Relaxed crystal structures

Ba3Si4 (Cmcm), relaxed in r2SCAN:
{"group": "Cmcm", "cell": {"a": 10.045, "b": 8.686, "c": 10.223}, "sites": [["Ba", "4c", 0, 0.6367, 0.25], ["Ba", "8e", 0.2188, 0, 0], ["Si", "8f", 0, 0.2878, 0.0833], ["Si", "8g", 0.1651, 0.284, 0.25]]}

K2BaP4 (Cmcm), no spin, relaxed in r2SCAN:
{"group": "Cmcm", "cell": {"a": 9.25, "b": 9.146, "c": 9.384}, "sites": [["Ba", "4c", 0, 0.5997, 0.25], ["K", "8e", 0.1978, 0, 0], ["P", "8f", 0, 0.2811, 0.0808], ["P", "8g", 0.1724, 0.2756, 0.25]]}

Ba3Ge4 (Cmcm), relaxed in r2SCAN:
{"group": "Cmcm", "cell": {"a": 10.151, "b": 8.785, "c": 10.313}, "sites": [["Ba", "4c", 0, 0.6327, 0.25], ["Ba", "8e", 0.2177, 0, 0], ["Ge", "8f", 0, 0.2867, 0.0767], ["Ge", "8g", 0.1736, 0.2849, 0.25]]}

Cs3Sb4 (Cmcm), relaxed in r2SCAN:
{"group": "Cmcm", "cell": {"a": 10.965, "b": 11.154, "c": 11.299}, "sites": [["Cs", "4c", 0, 0.5896, 0.25], ["Cs", "8e", 0.2107, 0, 0], ["Sb", "8f", 0, 0.2794, 0.0729], ["Sb", "8g", 0.1819, 0.2726, 0.25]]}

Sr3Ge4 (Cmcm), relaxed in r2SCAN:
{"group": "Cmcm", "cell": {"a": 9.68, "b": 8.46, "c": 9.822}, "sites": [["Sr", "4c", 0, 0.6247, 0.25], ["Sr", "8e", 0.2141, 0, 0], ["Ge", "8f", 0, 0.285, 0.0682], ["Ge", "8g", 0.1826, 0.2801, 0.25]]}

La3Al4 (Cmcm), relaxed in r2SCAN:
{"group": "Cmcm", "cell": {"a": 9.92, "b": 7.499, "c": 10.617}, "sites": [["La", "4c", 0, 0.6843, 0.25], ["La", "8e", 0.2018, 0, 0], ["Al", "8f", 0, 0.3375, 0.0485], ["Al", "8g", 0.1501, 0.2662, 0.25]]}

WAl6 (Cmcm), relaxed in r2SCAN:
{"group": "Cmcm", "cell": {"a": 7.669, "b": 6.763, "c": 9.029}, "sites": [["W", "4c", 0, 0.0484, 0.25], ["Al", "8e", 0.1735, 0, 0], ["Al", "8f", 0, 0.3763, 0.1044], ["Al", "8g", 0.18, 0.7131, 0.25]]}
